Relaxed crystal structures

CuP2 (P21/c), no spin, relaxed in r2SCAN:
{"group": "P2_1/c", "cell": {"a": 5.769, "b": 4.792, "c": 7.507, "beta": 112.52}, "sites": [["Cu", "4e", 0.1459, 0.4603, 0.42], ["P", "4e", 0.2448, 0.7798, 0.6996], ["P", "4e", 0.4072, 0.1164, 0.5807]]}

Be3P2 (Ia-3), no spin, relaxed in r2SCAN:
{"group": "Ia-3", "cell": {"a": 10.194}, "sites": [["Be", "48e", 0.3796, 0.1308, 0.3741], ["P", "8b", 0.25, 0.25, 0.25], ["P", "24d", 0.9936, 0, 0.25]]}

FeP (Pnma), relaxed in r2SCAN:
{"group": "Pnma", "cell": {"a": 5.164, "b": 3.058, "c": 5.743}, "sites": [["Fe", "4c", 0.0002, 0.25, 0.2022], ["P", "4c", 0.1924, 0.25, 0.5682]]}
